Relaxed structures from a DFT study of these cases:
- a single Pt adatom on graphene
- a 2-atom Pt cluster on graphene
- a 3-atom Pt cluster on graphene
- a 4-atom Pt cluster on graphene
- a 5-atom Pt cluster on graphene
- a 6-atom Pt cluster on graphene

They can include metastable forms and reference structures, such as a clean host or a free molecule. Learned potentials proposed many of the starting structures, and made any amorphous part.

A slab (C50Pt), relaxed in r2SCAN+rVV10:
51
Lattice="12.2745 0 0 6.1372 10.63 0 0 0 18.5" pbc="T T F"
C -0.001 0 1.933
C 2.455 -0.001 1.94
C 1.227 0.708 1.939
C 11.045 0.71 1.944
C 7.365 8.505 1.939
C 9.821 8.503 1.944
C 6.138 9.214 1.939
C 8.593 9.213 1.933
C 9.818 0.002 1.954
C 3.683 0.707 1.969
C 6.138 0.704 1.984
C 8.591 0.709 1.967
C 1.226 2.125 1.967
C 3.685 2.12 2.03
C 6.139 2.119 2.038
C 8.59 2.127 1.983
C 11.044 2.126 1.953
C 2.449 2.834 2.03
C 7.367 2.834 2.027
C 9.819 2.835 1.966
C 12.272 2.834 1.966
C 12.27 4.25 1.983
C 7.372 4.254 2.037
C 9.821 4.252 1.966
C 8.597 4.963 1.983
C 11.046 4.961 1.966
C 13.495 4.958 2.036
C 6.143 6.379 2.029
C 8.595 6.378 1.966
C 11.048 6.377 1.966
C 13.5 6.379 2.027
C 4.907 7.092 2.03
C 7.367 7.088 1.967
C 9.822 7.087 1.953
C 12.277 7.085 1.982
C 14.728 7.094 2.037
C 12.275 8.504 1.967
C 14.729 8.509 1.984
C 17.184 8.506 1.968
C 11.048 9.21 1.954
C 13.501 9.214 1.967
C 15.956 9.215 1.968
C 11.048 10.628 1.968
C 13.502 10.629 1.967
C 4.913 2.81 2.111
C 14.706 4.242 2.109
C 6.16 4.971 2.109
C 15.954 6.403 2.11
C 4.927 4.242 2.274
C 3.665 4.971 2.274
Pt 4.295 4.607 4.217

A slab (C50Pt), relaxed in PBEsol:
51
Lattice="12.294 0 0 6.147 10.6469 0 0 0 18.5294" pbc="T T F"
C 2.459 0 1.939
C 12.293 0.001 1.931
C 1.229 0.708 1.939
C 11.062 0.711 1.942
C 7.377 8.518 1.938
C 9.835 8.517 1.942
C 6.148 9.229 1.939
C 8.606 9.227 1.931
C 9.833 0.002 1.953
C 3.689 0.708 1.97
C 6.147 0.705 1.986
C 8.604 0.709 1.966
C 1.228 2.128 1.97
C 3.691 2.124 2.037
C 6.15 2.122 2.044
C 8.603 2.13 1.983
C 11.062 2.13 1.952
C 2.453 2.838 2.037
C 7.379 2.839 2.031
C 9.834 2.84 1.966
C 12.292 2.838 1.968
C 7.384 4.261 2.044
C 9.838 4.259 1.966
C 12.29 4.256 1.986
C 8.611 4.97 1.986
C 11.065 4.969 1.966
C 13.516 4.967 2.044
C 6.153 6.389 2.037
C 8.608 6.388 1.968
C 11.065 6.388 1.966
C 13.521 6.39 2.031
C 4.916 7.104 2.037
C 7.378 7.099 1.97
C 9.838 7.098 1.952
C 12.296 7.097 1.983
C 14.751 7.105 2.044
C 4.918 8.52 1.97
C 12.294 8.518 1.966
C 14.752 8.523 1.986
C 11.065 9.225 1.953
C 13.523 9.228 1.967
C 15.981 9.229 1.968
C 11.066 10.644 1.968
C 13.523 10.645 1.967
C 4.922 2.814 2.124
C 14.729 4.248 2.124
C 6.171 4.979 2.123
C 15.979 6.414 2.124
C 4.936 4.248 2.287
C 3.669 4.98 2.288
Pt 4.303 4.614 4.212

A slab (C50Pt), relaxed in rev-vdW-DF2:
51
Lattice="12.3195 0 0 6.1598 10.669 0 0 0 18.5679" pbc="T T F"
C 0 0 1.939
C 2.464 -0.001 1.945
C 1.232 0.711 1.945
C 11.087 0.712 1.95
C 7.392 8.536 1.944
C 9.857 8.535 1.95
C 6.16 9.247 1.945
C 8.624 9.246 1.939
C 7.393 -0.001 1.974
C 9.855 0.002 1.96
C 3.696 0.71 1.973
C 6.16 0.706 1.991
C 8.624 0.711 1.973
C 1.231 2.134 1.972
C 3.698 2.129 2.034
C 6.161 2.127 2.045
C 8.621 2.135 1.989
C 11.085 2.134 1.959
C 2.458 2.845 2.034
C 7.394 2.844 2.033
C 9.856 2.846 1.973
C 12.318 2.845 1.973
C 7.398 4.269 2.045
C 9.856 4.268 1.973
C 12.315 4.266 1.99
C 8.628 4.981 1.99
C 11.086 4.979 1.973
C 13.545 4.977 2.045
C 6.165 6.401 2.034
C 8.626 6.402 1.973
C 11.088 6.401 1.973
C 13.55 6.403 2.033
C 4.925 7.117 2.034
C 7.393 7.113 1.972
C 9.858 7.113 1.959
C 12.322 7.111 1.989
C 14.782 7.119 2.045
C 4.927 8.536 1.973
C 12.32 8.535 1.973
C 14.783 8.54 1.991
C 11.089 9.245 1.96
C 13.551 9.248 1.974
C 16.014 9.248 1.973
C 11.088 10.668 1.974
C 4.931 2.821 2.122
C 14.762 4.259 2.122
C 6.182 4.988 2.122
C 16.012 6.425 2.122
C 4.946 4.257 2.297
C 3.678 4.989 2.297
Pt 4.311 4.624 4.252

A slab (C50Pt2, net moment 2 μB), relaxed in r2SCAN+rVV10:
52
Lattice="12.2745 0 0 6.1372 10.63 0 0 0 18.5" pbc="T T F"
C 1.223 0.71 1.947
C 11.046 0.707 1.943
C 11.045 2.125 1.937
C 13.497 2.124 1.944
C 9.817 2.835 1.945
C 12.27 2.833 1.934
C 12.271 4.25 1.946
C 2.453 4.251 1.946
C 9.818 4.251 1.938
C 3.682 4.961 1.945
C 6.138 4.963 1.948
C 8.594 4.962 1.938
C 11.046 4.957 1.95
C 6.14 6.379 1.935
C 8.594 6.378 1.941
C 4.914 7.087 1.946
C 7.367 7.087 1.934
C 7.366 8.504 1.94
C 6.14 9.213 1.936
C 6.135 10.629 1.936
C 2.448 0 1.989
C 8.597 0.712 2.02
C 3.675 2.127 2.008
C 8.592 2.132 1.986
C 2.452 2.835 1.956
C 4.91 2.842 2.011
C 7.367 2.843 2.002
C 4.909 4.256 1.957
C 7.365 4.258 1.954
C 13.501 4.958 1.957
C 3.685 6.377 1.956
C 11.044 6.372 1.993
C 13.5 6.371 2.01
C 9.819 7.083 1.977
C 14.736 7.084 2.01
C 4.916 8.502 1.951
C 9.816 8.502 2.006
C 8.589 9.213 1.975
C 15.966 9.21 1.999
C 15.961 10.627 1.984
C 7.389 0.013 2.136
C 3.664 0.717 2.062
C 6.137 2.15 2.076
C 12.273 7.067 2.066
C 14.751 8.493 2.073
C 11.027 9.203 2.108
C 6.15 0.726 2.25
C 12.259 8.489 2.23
C 13.524 9.214 2.247
C 11.026 10.625 2.225
Pt 5.572 0.408 4.312
Pt 12.932 8.86 4.31

A slab (C50Pt2, net moment 2 μB), relaxed in r2SCAN+rVV10:
52
Lattice="12.2745 0 0 6.1372 10.63 0 0 0 18.5" pbc="T T F"
C -0.001 0 1.981
C 2.454 0 1.978
C 1.228 0.709 1.977
C 3.682 0.708 1.982
C 6.136 0.707 2.004
C 8.595 0.707 2.006
C 11.048 0.708 1.985
C 1.227 2.125 1.979
C 3.68 2.125 1.982
C 6.13 2.119 2.017
C 8.597 2.119 2.018
C 11.048 2.125 1.984
C 2.454 2.835 1.982
C 4.906 2.833 1.997
C 9.824 2.832 1.997
C 12.276 2.835 1.982
C 4.9 4.249 2.018
C 9.827 4.25 2.011
C 7.365 4.252 2.044
C 12.276 4.251 1.989
C 14.727 4.251 1.991
C 3.68 4.961 2.005
C 8.605 4.968 2.04
C 11.051 4.961 1.999
C 13.503 4.961 1.992
C 6.134 6.387 2.019
C 8.594 6.386 2.01
C 11.048 6.378 2
C 13.501 6.377 1.999
C 15.955 6.378 2.008
C 4.909 7.09 2.006
C 7.365 7.092 1.997
C 9.822 7.09 1.998
C 12.275 7.087 1.999
C 14.73 7.087 2.003
C 7.364 8.505 1.984
C 9.819 8.505 1.988
C 12.274 8.504 1.999
C 14.729 8.504 2.002
C 17.183 8.506 1.994
C 6.137 9.214 1.985
C 8.593 9.214 1.982
C 11.048 9.213 1.991
C 13.503 9.213 2.002
C 15.958 9.213 1.996
C 11.044 10.628 1.99
C 13.501 10.629 2.007
C 15.958 10.629 1.994
C 7.365 2.822 2.054
C 6.127 4.968 2.057
Pt 7.327 4.245 4.214
Pt 7.236 4.207 6.534

A slab (C50Pt2, net moment 2 μB), relaxed in r2SCAN+rVV10:
52
Lattice="12.2745 0 0 6.1372 10.63 0 0 0 18.5" pbc="T T F"
C 0 0.001 1.928
C 2.453 0.005 1.935
C 1.225 0.712 1.92
C 3.679 0.713 1.935
C 11.049 0.708 1.935
C 1.228 2.126 1.928
C 3.681 2.129 1.921
C 6.137 2.125 1.942
C 8.592 2.126 1.946
C 11.048 2.124 1.946
C 2.455 2.835 1.928
C 4.909 2.835 1.929
C 7.365 2.833 1.948
C 4.91 4.25 1.935
C 3.683 4.959 1.947
C 4.91 7.086 1.947
C 4.911 8.503 1.948
C 6.138 9.212 1.942
C 4.906 0.007 1.98
C 7.369 0.007 2.001
C 9.822 0 1.953
C 6.138 0.712 1.974
C 8.596 0.711 1.958
C 9.82 2.832 1.957
C 12.274 2.833 1.956
C 7.363 4.249 1.967
C 9.82 4.243 2.015
C 12.275 4.246 2.024
C 2.457 4.251 1.957
C 6.136 4.959 1.954
C 8.588 4.956 2.026
C 13.507 4.957 2.024
C 3.684 6.376 1.958
C 6.133 6.377 1.959
C 7.357 7.086 2.001
C 14.736 7.082 2.017
C 7.361 8.505 1.974
C 14.736 8.506 2.026
C 8.588 9.22 1.98
C 15.96 9.213 1.968
C 11.048 4.938 2.089
C 8.572 6.37 2.081
C 13.521 6.366 2.091
C 9.813 8.528 2.071
C 11.03 9.231 2.071
C 13.518 9.226 2.081
C 9.802 7.095 2.233
C 12.276 8.524 2.233
C 11.042 6.352 2.281
C 12.299 7.078 2.283
Pt 10.21 6.747 4.312
Pt 12.37 7.989 4.313

A slab (C50Pt2), relaxed in r2SCAN+rVV10:
52
Lattice="12.2745 0 0 6.1372 10.63 0 0 0 18.5" pbc="T T F"
C 9.82 0.001 1.919
C 8.592 0.708 1.913
C 11.044 0.712 1.935
C 8.595 2.122 1.935
C 11.048 2.127 1.913
C 9.819 2.834 1.919
C 12.275 2.836 1.917
C 9.823 4.25 1.936
C 12.277 4.251 1.898
C 11.048 4.96 1.905
C 13.502 4.962 1.905
C 11.049 6.377 1.912
C 13.501 6.378 1.888
C 12.275 7.087 1.888
C 14.727 7.088 1.912
C 12.275 8.503 1.905
C 14.729 8.505 1.905
C 13.499 9.214 1.897
C 15.954 9.214 1.936
C 13.501 10.629 1.917
C 2.457 0.01 2.029
C 4.91 0 1.968
C 12.272 0.005 1.999
C 1.229 0.714 1.999
C 3.685 0.711 1.989
C 6.136 0.707 1.954
C 1.229 2.127 1.954
C 3.68 2.124 1.989
C 6.136 2.121 1.999
C 2.454 2.835 1.968
C 4.907 2.825 2.029
C 7.367 2.83 1.999
C 2.456 4.254 1.954
C 3.677 4.958 2.022
C 8.597 4.959 2.033
C 15.952 6.383 1.999
C 9.824 7.082 1.999
C 9.825 8.506 2.022
C 17.179 8.506 2.033
C 11.046 9.211 1.954
C 4.895 4.235 2.108
C 7.375 4.234 2.086
C 8.615 6.366 2.112
C 4.887 7.099 2.112
C 6.127 9.231 2.087
C 8.607 9.229 2.108
C 6.136 4.925 2.245
C 7.366 8.54 2.245
C 6.109 6.37 2.376
C 7.393 7.095 2.376
Pt 6.025 5.654 4.304
Pt 7.476 7.808 4.306

A slab (C50Pt2, net moment 2 μB), relaxed in r2SCAN+rVV10:
52
Lattice="12.2745 0 0 6.1372 10.63 0 0 0 18.5" pbc="T T F"
C 0.002 -0.001 1.987
C 2.454 -0.001 1.979
C 1.228 0.709 1.979
C 3.679 0.709 1.977
C 6.128 0.706 1.997
C 11.05 0.706 1.999
C 1.228 2.126 1.979
C 3.679 2.126 1.978
C 6.128 2.128 1.998
C 11.05 2.129 1.997
C 2.454 2.835 1.979
C 4.905 2.836 1.986
C 7.355 2.842 2.033
C 9.834 2.844 2.019
C 12.276 2.836 1.985
C 2.455 4.253 1.986
C 4.908 4.254 1.994
C 7.362 4.258 2.017
C 9.824 4.254 2.006
C 12.276 4.253 1.989
C 3.682 4.962 1.992
C 6.135 4.963 2.003
C 8.592 4.962 2.01
C 11.05 4.962 1.994
C 13.503 4.962 1.99
C 3.683 6.379 1.997
C 6.137 6.379 1.998
C 8.592 6.377 2.001
C 11.048 6.378 1.994
C 13.502 6.378 1.997
C 4.91 7.086 1.997
C 7.365 7.086 1.998
C 9.82 7.086 1.995
C 12.274 7.086 1.996
C 14.73 7.088 2.002
C 4.913 8.502 1.998
C 7.366 8.503 1.991
C 9.819 8.502 1.99
C 12.273 8.502 2.001
C 14.729 8.503 2.012
C 6.138 9.212 1.992
C 8.592 9.212 1.986
C 11.045 9.211 1.992
C 13.5 9.207 2.016
C 15.961 9.211 2.009
C 11.042 10.628 1.984
C 13.492 10.622 2.032
C 15.971 10.621 2.023
C 8.596 0.7 2.072
C 8.597 2.135 2.071
Pt 8.116 1.437 4.165
Pt 8.628 1.463 6.434

A slab (C50Pt2, net moment 2 μB), relaxed in r2SCAN+rVV10:
52
Lattice="12.2745 0 0 6.1372 10.63 0 0 0 18.5" pbc="T T F"
C 0.002 0.001 1.993
C 2.456 0 2
C 4.909 0.001 2.011
C 7.364 0.016 2.019
C 9.823 0.002 1.999
C 1.229 0.709 1.994
C 3.683 0.708 2.004
C 6.137 0.713 2.009
C 8.591 0.713 2
C 11.049 0.709 1.989
C 1.228 2.125 1.989
C 3.683 2.126 2
C 6.137 2.129 2
C 8.592 2.128 1.99
C 11.048 2.126 1.983
C 2.456 2.833 1.994
C 4.91 2.836 1.999
C 7.364 2.836 1.995
C 9.82 2.835 1.983
C 12.274 2.833 1.982
C 2.456 4.25 1.994
C 12.273 4.249 1.978
C 4.91 4.252 2.001
C 7.364 4.254 1.995
C 9.819 4.251 1.981
C 3.683 4.958 2.004
C 6.137 4.961 2.001
C 8.591 4.961 1.989
C 11.046 4.957 1.977
C 13.501 4.956 1.983
C 3.687 6.373 2.016
C 6.137 6.379 2.003
C 8.591 6.378 1.992
C 11.043 6.375 1.981
C 13.498 6.369 1.991
C 4.911 7.086 2.011
C 7.364 7.088 1.998
C 9.817 7.086 1.991
C 12.267 7.079 1.989
C 14.731 7.075 2.028
C 4.914 8.506 2.006
C 7.365 8.505 1.997
C 9.817 8.504 2.001
C 12.264 8.5 2.024
C 6.14 9.214 1.997
C 8.591 9.213 1.999
C 11.041 9.214 2.014
C 15.972 9.22 2.016
C 14.739 8.505 2.057
C 13.497 9.221 2.058
Pt 13.861 8.366 4.14
Pt 14.071 8.705 6.429

A slab (C50Pt2), relaxed in PBEsol:
52
Lattice="12.294 0 0 6.147 10.6469 0 0 0 18.5294" pbc="T T F"
C 9.835 0.001 1.915
C 8.605 0.709 1.909
C 11.062 0.714 1.934
C 8.608 2.126 1.934
C 11.065 2.13 1.909
C 9.835 2.838 1.915
C 12.294 2.841 1.913
C 9.838 4.257 1.932
C 12.296 4.258 1.891
C 11.065 4.968 1.899
C 13.523 4.97 1.9
C 11.066 6.388 1.908
C 13.523 6.388 1.882
C 12.295 7.098 1.882
C 14.751 7.099 1.908
C 12.295 8.516 1.9
C 14.752 8.518 1.899
C 13.521 9.228 1.891
C 15.979 9.229 1.932
C 13.523 10.646 1.913
C 2.461 0.011 2.043
C 4.918 0 1.972
C 12.291 0.005 2.006
C 1.231 0.715 2.007
C 3.691 0.712 1.996
C 6.146 0.708 1.955
C 1.23 2.131 1.955
C 3.686 2.127 1.996
C 6.145 2.124 2.007
C 2.458 2.839 1.972
C 4.915 2.828 2.043
C 7.379 2.834 2.006
C 2.459 4.261 1.956
C 3.682 4.966 2.03
C 8.612 4.966 2.036
C 15.978 6.392 2.001
C 9.84 7.094 2.001
C 9.841 8.52 2.03
C 17.206 8.52 2.036
C 11.064 9.226 1.956
C 4.902 4.241 2.129
C 7.389 4.239 2.099
C 8.629 6.376 2.118
C 4.895 7.11 2.117
C 6.135 9.247 2.1
C 8.622 9.245 2.129
C 6.147 4.931 2.268
C 7.377 8.555 2.268
C 6.118 6.382 2.383
C 7.405 7.104 2.383
Pt 6.043 5.666 4.296
Pt 7.48 7.818 4.297

A slab (C50Pt2), relaxed in rev-vdW-DF2:
52
Lattice="12.3195 0 0 6.1598 10.669 0 0 0 18.5679" pbc="T T F"
C 9.856 0.001 1.925
C 8.623 0.711 1.919
C 11.085 0.714 1.942
C 8.626 2.131 1.942
C 11.088 2.134 1.919
C 9.855 2.845 1.925
C 12.32 2.846 1.923
C 9.857 4.266 1.942
C 12.321 4.267 1.902
C 11.087 4.979 1.91
C 13.55 4.98 1.908
C 11.089 6.401 1.915
C 13.551 6.401 1.891
C 12.32 7.113 1.891
C 14.782 7.113 1.915
C 12.32 8.534 1.908
C 14.783 8.535 1.91
C 13.55 9.247 1.902
C 16.013 9.248 1.942
C 13.552 10.668 1.923
C 2.466 0.009 2.037
C 4.928 0 1.973
C 12.317 0.003 2.007
C 1.233 0.716 2.006
C 3.698 0.714 1.994
C 6.159 0.71 1.959
C 1.233 2.135 1.959
C 3.694 2.132 1.994
C 6.158 2.129 2.005
C 2.463 2.845 1.973
C 4.925 2.836 2.036
C 7.394 2.842 2.006
C 2.464 4.269 1.958
C 3.69 4.976 2.026
C 8.629 4.979 2.04
C 16.012 6.405 2.001
C 9.859 7.109 2.002
C 9.861 8.538 2.026
C 17.242 8.536 2.04
C 11.087 9.245 1.958
C 4.913 4.252 2.119
C 7.402 4.251 2.099
C 8.645 6.391 2.12
C 4.907 7.123 2.12
C 6.149 9.264 2.099
C 8.638 9.262 2.119
C 6.159 4.942 2.269
C 7.393 8.572 2.269
C 6.131 6.394 2.395
C 7.42 7.12 2.395
Pt 6.042 5.675 4.337
Pt 7.508 7.837 4.338

A slab (C50Pt2, net moment 2 μB), relaxed in PBEsol:
52
Lattice="12.294 0 0 6.147 10.6469 0 0 0 18.5294" pbc="T T F"
C 0.002 -0.001 1.99
C 2.457 0 1.979
C 1.23 0.71 1.981
C 3.684 0.71 1.977
C 6.134 0.707 1.997
C 11.068 0.707 2.005
C 1.23 2.129 1.98
C 3.684 2.129 1.979
C 6.134 2.132 2.001
C 11.069 2.132 2.003
C 2.457 2.84 1.98
C 4.911 2.842 1.989
C 7.368 2.847 2.047
C 9.851 2.849 2.025
C 12.296 2.841 1.988
C 2.459 4.26 1.987
C 4.916 4.261 1.999
C 7.375 4.268 2.029
C 9.84 4.262 2.011
C 12.295 4.26 1.992
C 3.688 4.97 1.994
C 6.145 4.971 2.011
C 8.606 4.971 2.016
C 11.068 4.971 1.998
C 13.525 4.969 1.991
C 3.689 6.389 2
C 6.147 6.39 2.003
C 8.606 6.388 2.003
C 11.065 6.389 1.996
C 13.524 6.388 1.999
C 4.918 7.098 2
C 7.377 7.098 2.001
C 9.836 7.097 1.996
C 12.294 7.097 2
C 14.753 7.098 2.004
C 4.92 8.516 2.001
C 7.377 8.517 1.992
C 9.835 8.516 1.99
C 12.292 8.515 2.006
C 14.753 8.516 2.017
C 6.148 9.226 1.994
C 8.605 9.227 1.986
C 11.063 9.225 1.993
C 13.522 9.219 2.024
C 15.986 9.225 2.015
C 11.058 10.644 1.984
C 13.515 10.639 2.04
C 15.997 10.638 2.03
C 8.612 0.702 2.07
C 8.614 2.138 2.066
Pt 7.882 1.455 4.051
Pt 8.075 1.465 6.371

A slab (C50Pt2, net moment 2 μB), relaxed in rev-vdW-DF2:
52
Lattice="12.3195 0 0 6.1598 10.669 0 0 0 18.5679" pbc="T T F"
C 2.463 -0.001 1.984
C 1.233 0.711 1.984
C 3.693 0.712 1.981
C 6.15 0.709 2.002
C 11.091 0.709 2.003
C 1.233 2.134 1.983
C 3.693 2.133 1.982
C 6.15 2.136 2.003
C 11.091 2.137 2.002
C 2.463 2.845 1.984
C 4.923 2.847 1.99
C 12.321 2.846 1.99
C 7.382 2.853 2.046
C 9.87 2.854 2.027
C 2.464 4.269 1.992
C 4.926 4.27 2.001
C 7.389 4.274 2.027
C 9.86 4.27 2.014
C 12.321 4.269 1.996
C 3.695 4.981 1.999
C 6.158 4.981 2.011
C 8.624 4.98 2.019
C 11.091 4.981 2.002
C 13.553 4.98 1.997
C 3.696 6.402 2.005
C 6.16 6.403 2.007
C 8.624 6.4 2.009
C 11.088 6.402 2.002
C 13.552 6.402 2.006
C 4.928 7.112 2.005
C 7.392 7.112 2.006
C 9.856 7.112 2.003
C 12.319 7.112 2.005
C 14.784 7.114 2.01
C 4.931 8.534 2.004
C 7.393 8.534 1.998
C 9.855 8.534 1.997
C 12.317 8.533 2.01
C 14.783 8.534 2.021
C 6.161 9.245 1.998
C 8.623 9.245 1.992
C 11.086 9.244 1.999
C 13.549 9.241 2.026
C 16.02 9.244 2.017
C 6.161 10.668 1.991
C 11.083 10.667 1.989
C 13.541 10.662 2.044
C 16.03 10.66 2.03
C 8.628 0.703 2.087
C 8.628 2.143 2.086
Pt 8.167 1.439 4.172
Pt 8.687 1.457 6.462

A slab (C50Pt3, net moment 2 μB), relaxed in r2SCAN+rVV10:
53
Lattice="12.2745 0 0 6.1372 10.63 0 0 0 18.5" pbc="T T F"
C 4.909 0 1.94
C 7.364 0 1.905
C 9.82 0 1.94
C 6.136 0.709 1.927
C 8.593 0.709 1.927
C 13.501 6.377 1.94
C 12.275 7.087 1.927
C 14.729 7.086 1.928
C 12.274 8.504 1.905
C 14.728 8.504 1.906
C 11.047 9.213 1.927
C 13.502 9.213 1.895
C 15.958 9.213 1.928
C 2.455 0.004 2
C 12.273 0.004 2
C 1.228 0.711 2.011
C 3.683 0.708 1.973
C 11.047 0.708 1.973
C 1.227 2.127 2.01
C 3.679 2.122 2
C 6.134 2.121 1.968
C 8.595 2.121 1.968
C 11.05 2.123 2
C 2.454 2.834 2.011
C 4.906 2.826 2.026
C 7.365 2.832 1.979
C 9.824 2.827 2.026
C 12.276 2.834 2.011
C 12.279 4.25 2
C 14.725 4.251 2
C 3.674 4.961 2.026
C 11.057 4.962 2.026
C 13.502 4.962 1.974
C 11.053 6.377 1.967
C 15.95 6.377 1.969
C 4.907 7.088 1.981
C 9.823 7.088 1.978
C 9.822 8.509 1.967
C 17.182 8.508 1.969
C 6.132 9.221 2.026
C 8.598 9.221 2.026
C 4.89 4.24 2.101
C 7.364 4.231 2.075
C 9.839 4.241 2.1
C 6.119 6.389 2.077
C 8.61 6.389 2.071
C 7.365 8.527 2.101
C 6.128 4.956 2.206
C 8.601 4.957 2.202
C 7.366 7.097 2.204
Pt 6.086 4.933 4.424
Pt 8.623 4.939 4.433
Pt 7.361 7.129 4.433

A slab (C50Pt3), relaxed in r2SCAN+rVV10:
53
Lattice="12.2745 0 0 6.1372 10.63 0 0 0 18.5" pbc="T T F"
C 6.136 6.377 1.854
C 2.456 0.003 1.988
C 4.909 0.001 1.962
C 7.367 0.002 1.966
C 9.819 0.003 1.994
C 12.274 0.007 1.999
C 1.228 0.711 1.99
C 3.684 0.707 1.974
C 6.138 0.71 1.963
C 8.59 0.708 1.98
C 11.046 0.712 1.994
C 1.226 2.126 1.985
C 3.68 2.123 1.987
C 6.137 2.119 1.985
C 8.594 2.125 1.995
C 11.048 2.127 1.989
C 2.452 2.832 1.988
C 4.905 2.827 2.006
C 7.367 2.828 2.013
C 9.821 2.833 1.995
C 12.274 2.835 1.985
C 4.893 4.24 2.045
C 9.825 4.249 2
C 14.722 4.247 1.992
C 12.274 4.251 1.986
C 3.669 4.953 2.016
C 8.603 4.955 2.026
C 11.049 4.961 1.992
C 13.498 4.959 1.989
C 11.051 6.378 1.989
C 13.499 6.377 1.989
C 15.938 6.37 2.048
C 9.828 7.087 2.009
C 12.275 7.089 1.976
C 14.721 7.087 2.008
C 9.827 8.508 1.982
C 12.276 8.503 1.963
C 14.724 8.508 1.986
C 6.137 9.226 2.025
C 8.597 9.219 2.008
C 11.047 9.212 1.961
C 13.504 9.213 1.964
C 15.953 9.22 2.013
C 7.38 4.242 2.055
C 6.136 4.97 2.072
C 8.61 6.372 2.054
C 4.918 7.081 2.073
C 7.356 7.082 2.08
C 7.368 8.523 2.053
C 17.183 8.522 2.054
Pt 6.121 4.916 4.297
Pt 4.863 7.088 4.298
Pt 7.399 7.106 4.285

A slab (C50Pt3, net moment 2 μB), relaxed in r2SCAN+rVV10:
53
Lattice="12.2745 0 0 6.1372 10.63 0 0 0 18.5" pbc="T T F"
C 9.82 -0.001 1.935
C 11.047 0.708 1.932
C 11.044 2.124 1.936
C 9.825 2.836 1.937
C 9.82 4.252 1.92
C 8.595 4.962 1.929
C 11.046 4.962 1.91
C 8.592 6.378 1.895
C 11.045 6.379 1.894
C 7.366 7.088 1.903
C 9.82 7.086 1.882
C 12.273 7.088 1.911
C 4.91 8.505 1.928
C 7.363 8.504 1.89
C 9.819 8.503 1.896
C 12.274 8.504 1.922
C 14.729 8.508 1.938
C 6.138 9.212 1.905
C 8.592 9.212 1.903
C 11.047 9.21 1.931
C 13.504 9.209 1.939
C 15.957 9.213 1.934
C 6.136 10.628 1.926
C 1.222 0.705 1.981
C 8.598 0.706 1.971
C 8.601 2.124 1.987
C 12.267 2.836 1.974
C 7.371 4.255 2.021
C 12.266 4.253 1.954
C 13.494 4.966 1.993
C 6.141 6.38 1.973
C 13.497 6.384 1.955
C 4.91 7.093 1.984
C 14.724 7.093 1.976
C 8.591 10.625 1.972
C 11.047 10.622 2.022
C 13.508 10.623 1.989
C 3.682 0.69 2.073
C 6.149 0.685 2.08
C 13.48 2.119 2.053
C 7.391 2.837 2.077
C 14.702 4.268 2.116
C 6.153 4.971 2.073
C 15.95 6.4 2.057
C 6.172 2.105 2.216
C 2.427 2.842 2.223
C 3.662 4.982 2.225
C 3.668 2.103 2.3
C 4.922 4.276 2.302
C 4.934 2.821 2.355
Pt 5.623 2.421 4.341
Pt 2.972 2.482 4.374
Pt 4.245 4.688 4.373

A slab (C50Pt3), relaxed in r2SCAN+rVV10:
53
Lattice="12.2745 0 0 6.1372 10.63 0 0 0 18.5" pbc="T T F"
C 4.911 2.835 1.944
C 4.914 4.251 1.931
C 3.69 4.963 1.933
C 6.138 4.96 1.938
C 3.688 6.377 1.933
C 6.138 6.378 1.938
C 4.915 7.087 1.93
C 4.908 8.503 1.943
C 2.451 0 1.969
C 4.906 0.004 1.992
C 7.363 0.003 1.979
C 9.815 0 1.968
C 1.226 0.705 1.981
C 3.679 0.709 1.972
C 6.135 0.71 1.977
C 8.591 0.709 1.966
C 11.045 0.706 1.989
C 1.23 2.12 2.011
C 3.68 2.126 1.958
C 6.135 2.127 1.954
C 8.588 2.126 1.97
C 11.043 2.12 2.035
C 2.459 2.832 1.976
C 7.362 2.835 1.958
C 9.811 2.832 2.014
C 2.465 4.252 1.965
C 7.364 4.251 1.962
C 8.589 4.958 2.014
C 13.527 4.965 2.031
C 8.588 6.381 2.014
C 13.526 6.372 2.029
C 7.365 7.087 1.962
C 14.739 7.086 1.964
C 7.361 8.504 1.959
C 9.809 8.508 2.013
C 14.73 8.507 1.973
C 6.135 9.211 1.953
C 8.589 9.213 1.97
C 11.043 9.218 2.037
C 13.506 9.22 2.008
C 15.955 9.213 1.955
C 18.408 10.628 1.975
C 12.277 2.817 2.073
C 9.803 4.243 2.068
C 9.805 7.096 2.066
C 12.274 8.521 2.072
C 12.29 4.242 2.167
C 11.037 4.943 2.229
C 11.035 6.398 2.225
C 12.29 7.096 2.159
Pt 11.787 4.474 4.314
Pt 11.811 6.88 4.321
Pt 11.774 5.668 6.483

A slab (C50Pt3, net moment 2 μB), relaxed in r2SCAN+rVV10:
53
Lattice="12.2745 0 0 6.1372 10.63 0 0 0 18.5" pbc="T T F"
C 4.91 0 1.906
C 3.684 0.707 1.904
C 6.138 0.711 1.922
C 3.685 2.123 1.915
C 6.139 2.125 1.927
C 4.912 2.834 1.926
C 9.817 8.505 1.932
C 8.591 9.213 1.931
C 11.046 9.214 1.923
C 8.592 10.627 1.923
C 7.365 0.003 1.956
C 9.819 0.003 1.999
C 1.228 0.706 1.96
C 8.594 0.712 1.98
C 11.047 0.706 2.004
C 1.229 2.117 1.995
C 8.593 2.128 1.98
C 11.043 2.119 2.034
C 2.461 2.83 1.962
C 7.366 2.836 1.956
C 9.819 2.834 2.017
C 2.47 4.236 2.039
C 4.912 4.249 1.965
C 7.363 4.252 1.966
C 9.813 4.255 2.021
C 3.688 4.952 2.024
C 6.139 4.961 1.974
C 8.588 4.964 1.984
C 6.14 6.377 1.994
C 8.589 6.378 1.969
C 11.04 6.383 2.021
C 4.916 7.087 2.037
C 7.365 7.088 1.97
C 9.816 7.09 1.964
C 12.262 7.099 2.048
C 4.911 8.505 2.019
C 7.364 8.503 1.961
C 12.27 8.507 1.972
C 6.138 9.212 1.984
C 13.502 9.222 1.99
C 15.961 9.22 2.023
C 6.136 10.628 1.985
C 12.274 2.815 2.075
C 11.029 4.967 2.075
C 3.696 6.373 2.094
C 14.744 7.103 2.144
C 14.731 8.525 2.055
C 12.256 4.238 2.165
C 13.507 4.94 2.22
C 13.498 6.397 2.207
Pt 12.865 4.56 4.28
Pt 14.239 6.692 4.287
Pt 13.425 5.75 6.398
